Relaxed structures from a DFT study of PH2 adsorbed on Ru/Si-terminated CsCl-type RuSi(110)

They can include metastable forms and reference structures, such as a clean host or a free molecule. Learned potentials proposed many of the starting structures, and made any amorphous part.

A slab (H2PRu32Si32), relaxed in rev-vdW-DF2 with the first 32 atoms held:
67
Lattice="10.1525 0 0 -3.3842 9.5719 0 0 0 22.5" pbc="T T F"
Ru 0.846 1.196 6
Si 3.384 1.196 6
Ru 5.922 1.196 6
Si 8.46 1.196 6
Si 0 3.59 6
Ru 2.538 3.59 6
Si 5.076 3.59 6
Ru 7.614 3.59 6
Ru -0.846 5.982 6
Si 1.692 5.982 6
Ru 4.23 5.982 6
Si 6.768 5.982 6
Si -1.692 8.375 6
Ru 0.846 8.375 6
Si 3.384 8.375 6
Ru 5.922 8.375 6
Si 0 0 8.072
Ru 2.538 0 8.072
Si 5.076 0 8.072
Ru 7.614 0 8.072
Ru -0.846 2.393 8.072
Si 1.692 2.393 8.072
Ru 4.23 2.393 8.072
Si 6.768 2.393 8.072
Si -1.692 4.786 8.072
Ru 0.846 4.786 8.072
Si 3.384 4.786 8.072
Ru 5.922 4.786 8.072
Ru -2.538 7.179 8.072
Si 0 7.179 8.072
Ru 2.538 7.179 8.072
Si 5.076 7.179 8.072
Ru 0.842 1.201 10.086
Ru 5.927 1.192 10.086
Ru 2.516 3.6 10.116
Ru 7.62 3.587 10.086
Ru -0.829 5.965 10.116
Ru 4.213 6 10.116
Ru 0.868 8.365 10.116
Ru 5.917 8.378 10.086
Si 3.384 1.197 10.182
Si 8.46 1.196 10.18
Si -0.018 3.564 10.166
Si 5.092 3.578 10.181
Si 1.692 5.982 10.22
Si 6.768 5.982 10.182
Si -1.708 8.387 10.181
Si 3.402 8.401 10.166
Ru 2.521 0.035 12.125
Ru -0.843 2.397 12.125
Ru 4.247 2.358 12.125
Ru 5.961 4.781 12.125
Ru 7.576 7.183 12.125
Ru 4.228 9.568 12.125
Si 3.475 4.722 12.173
Ru 0.874 4.825 12.23
Ru 2.509 7.14 12.23
Si -0.091 7.243 12.173
Si 1.704 2.435 12.307
Si 6.767 2.394 12.265
Si -1.657 4.811 12.307
Si 5.041 7.153 12.308
Si 1.68 9.53 12.307
Si -3.383 9.571 12.265
P 1.691 5.983 14.129
H 2.576 5.358 15.055
H 0.805 6.609 15.053

A slab (H2PRu32Si32), relaxed in rev-vdW-DF2 with the first 32 atoms held:
67
Lattice="10.1525 0 0 -3.3842 9.5719 0 0 0 22.5" pbc="T T F"
Ru 0.846 1.196 6
Si 3.384 1.196 6
Ru 5.922 1.196 6
Si 8.46 1.196 6
Si 0 3.59 6
Ru 2.538 3.59 6
Si 5.076 3.59 6
Ru 7.614 3.59 6
Ru -0.846 5.982 6
Si 1.692 5.982 6
Ru 4.23 5.982 6
Si 6.768 5.982 6
Si -1.692 8.375 6
Ru 0.846 8.375 6
Si 3.384 8.375 6
Ru 5.922 8.375 6
Si 0 0 8.072
Ru 2.538 0 8.072
Si 5.076 0 8.072
Ru 7.614 0 8.072
Ru -0.846 2.393 8.072
Si 1.692 2.393 8.072
Ru 4.23 2.393 8.072
Si 6.768 2.393 8.072
Si -1.692 4.786 8.072
Ru 0.846 4.786 8.072
Si 3.384 4.786 8.072
Ru 5.922 4.786 8.072
Ru -2.538 7.179 8.072
Si 0 7.179 8.072
Ru 2.538 7.179 8.072
Si 5.076 7.179 8.072
Ru 0.827 1.211 10.114
Ru 5.93 1.199 10.088
Ru 2.525 3.607 10.114
Ru 7.633 3.581 10.11
Ru -0.829 5.983 10.106
Ru 4.229 5.986 10.089
Ru 0.851 8.378 10.086
Ru 5.919 8.382 10.087
Si 3.392 1.188 10.185
Si 8.449 1.184 10.193
Si -0.002 3.588 10.204
Si 5.075 3.588 10.179
Si 1.7 5.997 10.168
Si 6.755 5.99 10.18
Si -1.694 8.376 10.178
Si 3.38 8.37 10.175
Ru 4.259 2.388 12.125
Ru 5.905 4.775 12.122
Ru -2.545 7.197 12.121
Ru 2.519 7.162 12.121
Ru -0.842 9.54 12.127
Ru 4.21 9.547 12.125
Si 1.76 2.345 12.203
Ru -0.829 2.392 12.212
Ru 0.807 4.72 12.211
Si 8.408 4.834 12.228
Si 10.146 -0.001 12.282
Si 6.788 2.394 12.263
Si 3.374 4.777 12.292
Si -0.017 7.134 12.284
Si 5.075 7.161 12.27
Si 1.678 9.567 12.266
H -0.651 2.543 14.107
P -0.095 3.963 14.313
H -1.393 4.55 14.586
